Relaxed surfaces of TlFeCo2 (Cmcm)

Miller indices refer to the conventional cell with roughly a = 5.7 Å, b = 9.9 Å, c = 4.2 Å. A slab's termination, or an adsorbate's site, needn't be the most stable one. Unless it was free, the lattice is the bulk crystal's, which may come from another functional.

A (041) slab (24 Co, 12 Fe and 12 Tl atoms, net moment 78.9 μB), relaxed in r2SCAN with the first 22 atoms held:
48
Lattice="5.6618 0 0 -2.8309 9.7466 0 0 0 26.6823" pbc="T T F"
Co 1.57 1.78 11.146
Co 4.092 1.78 11.146
Tl 2.831 6.699 11.065
Tl 0 4.045 11.449
Co -1.261 8.964 11.368
Co 1.261 8.964 11.368
Fe 2.831 3.914 11.682
Fe 2.831 0.782 12.916
Tl 0 0.651 13.149
Co -1.57 5.479 13.23
Co 1.57 5.479 13.23
Co 1.57 2.917 13.452
Co 4.092 2.917 13.452
Tl 0 7.745 13.533
Fe 2.831 7.613 13.766
Fe 2.831 4.481 15
Tl 0 4.35 15.233
Co -1.57 9.178 15.314
Co 1.57 9.178 15.314
Co -1.57 6.616 15.536
Co 1.57 6.616 15.536
Tl 2.831 1.697 15.617
Tl 2.831 3.552 6.786
Tl 2.831 6.749 7.259
Fe 0 3.863 7.851
Fe 0 6.645 7.862
Tl 0 0.68 8.95
Co 1.692 2.968 9.228
Co 3.97 2.968 9.228
Co -1.311 8.105 9.157
Co 1.311 8.105 9.157
Co -1.331 5.306 9.258
Co 1.331 5.306 9.258
Fe 2.831 0.426 9.59
Fe 0 6.861 10.714
Fe 0 1.534 15.968
Fe 2.831 7.97 17.093
Co 1.331 3.09 17.425
Co 4.331 3.09 17.425
Co 1.311 0.291 17.525
Co 4.351 0.291 17.525
Co 1.692 5.427 17.455
Co 3.97 5.427 17.455
Tl 0 7.716 17.732
Fe 0 1.751 18.82
Fe 0 4.533 18.831
Tl 2.831 1.647 19.423
Tl 2.831 4.844 19.896

A (132) slab (28 Co, 14 Fe and 14 Tl atoms, net moment 94.1 μB), relaxed in r2SCAN with the first 20 atoms held:
56
Lattice="6.995 0 0 0.1649 9.7461 0 0 0 26.2313" pbc="T T F"
Fe 3.331 5.519 11.276
Co 6.797 9.01 11.345
Co 2.939 0.693 11.513
Fe 6.406 4.184 11.581
Tl 5.443 1.602 12.283
Tl 2.002 3.205 12.261
Co 5.527 6.295 12.28
Co 2.084 8.259 12.264
Fe 1.039 0.624 12.963
Co 4.506 4.115 13.032
Co 0.813 5.544 13.2
Fe 4.28 9.035 13.268
Tl 6.871 8.057 13.948
Co 3.235 1.4 13.967
Co 6.787 3.364 13.951
Tl 3.317 6.454 13.97
Fe 5.908 5.475 14.65
Co 2.38 8.966 14.719
Co 5.517 0.649 14.887
Fe 1.988 4.14 14.955
Tl 1.716 7.898 7.227
Tl 3.812 0.147 7.518
Co 4.751 7.107 7.902
Fe 6.93 6.022 8.128
Co 0.533 0.699 8.37
Fe 3.893 4.153 8.445
Tl 6.606 3.297 8.462
Co 6.494 8.457 8.89
Co 2.896 6.19 8.999
Co 2.648 1.899 9.365
Fe 5.34 1.021 9.631
Co 1.911 4.162 9.692
Co 5.231 5.584 9.794
Fe 1.717 9.154 9.997
Co 4.253 3.262 10.549
Tl 4.29 8.157 10.517
Co 0.593 1.546 10.581
Tl 0.736 6.529 10.646
Tl 4.583 3.13 15.586
Tl 1.029 1.502 15.714
Co 1.066 6.397 15.682
Co 4.726 8.113 15.65
Fe 3.602 0.505 16.235
Co 0.088 4.075 16.438
Co 3.408 5.497 16.539
Fe 6.974 8.638 16.6
Co 2.672 7.76 16.866
Co 2.423 3.469 17.233
Co 5.82 1.202 17.341
Fe 1.426 5.506 17.786
Tl 5.708 6.362 17.769
Co 4.786 8.96 17.861
Fe 5.384 3.637 18.103
Co 0.568 2.552 18.33
Tl 1.507 9.512 18.714
Tl 3.603 1.761 19.004

A (010) slab (12 Co, 6 Fe and 6 Tl atoms, net moment 39.1 μB), relaxed in r2SCAN:
24
Lattice="4.2458 0 0 0 5.6618 0 0 0 27.1152" pbc="T T F"
Tl 1.061 0 7.118
Fe 1.061 2.831 7.604
Co 3.184 1.587 8.065
Co 3.184 4.075 8.065
Co 1.061 1.542 9.577
Co 1.061 4.12 9.577
Fe 3.184 2.831 10.068
Tl 3.184 0 10.335
Tl 1.061 2.831 12.013
Fe 1.061 0 12.223
Co 3.184 1.241 12.834
Co 3.184 4.421 12.834
Co 1.061 1.241 14.281
Co 1.061 4.421 14.281
Fe 3.184 0 14.892
Tl 3.184 2.831 15.103
Tl 1.061 0 16.78
Fe 1.061 2.831 17.048
Co 3.184 1.542 17.538
Co 3.184 4.12 17.538
Co 1.061 1.587 19.05
Co 1.061 4.075 19.05
Fe 3.184 2.831 19.511
Tl 3.184 0 19.997

A (111) slab (16 Co, 8 Fe and 8 Tl atoms, net moment 52.5 μB), relaxed in r2SCAN:
32
Lattice="5.559 0 0 2.6758 6.4629 0 0 0 26.5442" pbc="T T F"
Co 1.645 1.998 7.563
Fe 4.015 2.039 7.57
Tl 5.58 4.272 7.862
Tl 2.71 6.407 8.248
Co 2.763 3.705 8.75
Co 2.816 0.406 8.851
Fe 1.241 2.238 9.863
Co 4.261 2.203 9.894
Fe 4.077 5.034 10.328
Co 6.898 5.02 10.34
Co 5.564 0.483 11.387
Tl 2.793 0.666 11.543
Co 2.727 3.456 11.528
Tl 5.492 3.217 12.117
Co 3.896 5.281 12.841
Fe 7.148 5.336 12.861
Fe 1.086 1.127 13.683
Co 4.339 1.182 13.703
Tl 2.743 3.246 14.427
Co 5.507 3.007 15.016
Tl 5.442 5.797 15.001
Co 2.671 5.98 15.157
Co 1.336 1.443 16.205
Fe 4.158 1.429 16.216
Fe 6.994 4.225 16.681
Co 3.974 4.26 16.65
Co 5.419 6.057 17.693
Co 5.472 2.758 17.794
Tl 5.525 0.056 18.296
Tl 2.654 2.191 18.682
Fe 4.22 4.424 18.974
Co 6.59 4.465 18.981

A (111) slab (24 Co, 12 Fe and 12 Tl atoms, net moment 79.5 μB), relaxed in r2SCAN:
48
Lattice="5.559 0 0 2.6758 6.4629 0 0 0 32.9464" pbc="T T F"
Co 1.645 1.982 7.55
Fe 4.015 2.016 7.562
Tl 5.579 4.248 7.862
Tl 2.711 6.378 8.206
Co 2.766 3.683 8.746
Co 2.815 0.379 8.846
Fe 1.26 2.194 9.851
Co 4.251 2.163 9.886
Fe 4.055 5.04 10.316
Co 6.908 5.015 10.331
Co 5.557 0.446 11.4
Tl 2.78 0.637 11.547
Co 2.73 3.454 11.54
Tl 5.493 3.224 12.029
Co 3.912 5.265 12.905
Fe 7.122 5.317 12.892
Fe 1.076 1.168 13.668
Co 4.313 1.224 13.656
Tl 2.758 3.306 14.521
Co 5.538 3.16 14.762
Tl 5.456 5.906 15.132
Co 2.681 6.011 15.062
Fe 4.404 1.565 16.128
Co 1.28 1.548 16.153
Co 4.279 4.031 16.793
Fe 6.714 4.013 16.819
Tl 2.778 6.136 17.814
Co 5.554 6.03 17.884
Co 5.58 2.419 18.184
Tl 2.801 2.272 18.425
Fe 4.483 4.411 19.278
Co 6.805 4.355 19.291
Co 1.647 0.313 20.042
Fe 3.996 0.261 20.055
Tl 5.625 2.354 20.917
Co 2.829 2.124 21.407
Tl 2.779 4.941 21.399
Co 5.561 5.132 21.547
Fe 1.504 0.539 22.631
Co 4.21 0.564 22.616
Fe 4.299 3.385 23.095
Co 6.867 3.416 23.061
Co 2.744 5.199 24.101
Co 2.793 1.895 24.2
Tl 5.524 5.663 24.741
Tl 5.539 1.331 25.084
Fe 1.544 3.562 25.384
Co 3.914 3.597 25.396

A (001) slab (12 Co, 6 Fe and 6 Tl atoms, net moment 39.5 μB), relaxed in r2SCAN:
24
Lattice="5.559 0 0 -2.6758 4.8727 0 0 0 25.0145" pbc="T T F"
Tl 2.786 1.641 6.866
Co 0.006 1.42 7.307
Fe -1.547 4.205 7.331
Co 1.642 4.184 7.307
Co 1.321 0.748 9.311
Fe 4.443 0.66 9.321
Tl 0.095 3.233 9.342
Co 2.864 3.354 9.311
Fe -1.563 4.214 11.416
Co 0.026 1.455 11.454
Tl 2.81 1.626 11.464
Co 1.621 4.15 11.454
Co 1.263 0.723 13.561
Fe 4.447 0.658 13.598
Tl 0.073 3.246 13.55
Co 2.858 3.418 13.561
Co 0.019 1.518 15.703
Tl 2.788 1.64 15.672
Co 1.562 4.125 15.703
Fe -1.56 4.212 15.693
Co 1.241 0.689 17.708
Fe 4.43 0.668 17.684
Co 2.877 3.453 17.708
Tl 0.097 3.232 18.148

A (113) slab (32 Co, 16 Fe and 16 Tl atoms, net moment 105.8 μB), relaxed in r2SCAN with the first 28 atoms held:
64
Lattice="5.559 0 0 2.4683 15.2221 0 0 0 26.3517" pbc="T T F"
Co 3.735 14.239 10.997
Fe 6.903 14.287 10.983
Fe 3.8 5.614 11.291
Co 1.409 5.663 11.277
Tl 2.556 11.817 11.7
Co 5.334 11.644 11.751
Tl 5.472 3.405 11.933
Co 2.694 3.578 11.883
Fe 4.227 9.608 12.342
Co 6.618 9.559 12.356
Co 4.292 0.983 12.636
Fe 1.124 0.935 12.651
Co 2.658 6.965 13.11
Tl 5.439 7.138 13.06
Co 2.486 14.121 13.242
Tl 5.264 13.948 13.292
Fe 1.552 4.929 13.701
Co 3.942 4.88 13.715
Co 4.085 11.526 13.996
Fe 6.476 11.478 14.01
Tl 2.763 2.458 14.419
Co 5.541 2.285 14.469
Co 5.369 9.442 14.601
Tl 2.588 9.269 14.651
Co 1.267 0.201 15.074
Fe 4.435 0.249 15.06
Co 1.409 6.847 15.355
Fe 3.8 6.798 15.369
Tl 5.429 1.942 7.438
Co 1.437 4.21 7.456
Fe 3.815 4.203 7.472
Co 2.647 2.225 7.96
Fe 3.593 14.987 8.687
Co 6.742 14.988 8.665
Tl 5.416 6.109 8.764
Tl 5.221 12.657 8.9
Co 2.624 5.507 9.095
Co 2.443 12.98 9.244
Co 4.001 3.524 9.693
Fe 1.443 3.562 9.683
Co 4.115 10.344 10.016
Fe 6.469 10.353 10.032
Co 5.525 1.157 10.345
Tl 2.548 8.092 10.26
Tl 2.758 1.21 10.419
Co 5.318 8.286 10.534
Co 5.385 12.8 15.818
Tl 5.477 4.654 15.933
Co 2.71 4.706 16.006
Tl 2.596 12.994 16.092
Fe 4.234 10.732 16.319
Co 6.588 10.742 16.336
Fe 1.233 2.301 16.668
Co 4.234 2.34 16.658
Co 2.701 8.106 17.107
Co 5.611 0.357 17.256
Tl 5.482 8.429 17.451
Tl 5.287 14.977 17.587
Fe 1.551 6.098 17.665
Co 3.961 6.097 17.687
Co 5.588 3.638 18.392
Co 1.239 1.654 18.896
Fe 4.419 1.661 18.88
Tl 2.806 3.922 18.914

A (221) slab (20 Co, 10 Fe and 10 Tl atoms, net moment 65.9 μB), relaxed in r2SCAN:
40
Lattice="5.559 0 0 2.6758 9.7903 0 0 0 25.1508" pbc="T T F"
Tl 5.456 2.399 7.394
Co 1.51 0.111 7.519
Fe 3.834 0.137 7.522
Co 2.651 2.149 7.93
Tl 2.577 8.36 8.998
Tl 5.452 5.957 9.249
Co 5.351 8.706 9.237
Co 1.472 3.666 9.38
Fe 3.838 3.656 9.428
Co 4.004 1.038 9.693
Fe 1.462 1.069 9.669
Co 2.671 5.775 9.785
Co 2.697 2.582 11.251
Tl 5.475 2.562 11.375
Fe 3.815 7.342 11.373
Co 6.988 7.364 11.352
Co 3.948 4.832 11.634
Fe 1.533 4.851 11.603
Co 2.653 9.562 11.805
Tl 5.439 9.609 11.802
Co 2.699 6.336 13.346
Tl 5.472 6.289 13.349
Fe 1.143 1.257 13.547
Co 4.286 1.276 13.517
Tl 2.76 3.546 13.776
Co 3.922 8.534 13.799
Fe 7.096 8.556 13.778
Co 5.538 3.526 13.9
Co 5.564 0.332 15.366
Fe 6.773 5.039 15.482
Co 4.231 5.069 15.458
Fe 4.396 2.452 15.723
Co 1.204 2.441 15.771
Tl 2.783 0.151 15.901
Co 5.56 7.192 15.913
Tl 2.774 7.538 16.153
Co 5.583 3.959 17.221
Fe 4.401 5.97 17.629
Co 6.725 5.997 17.632
Tl 2.779 3.709 17.757
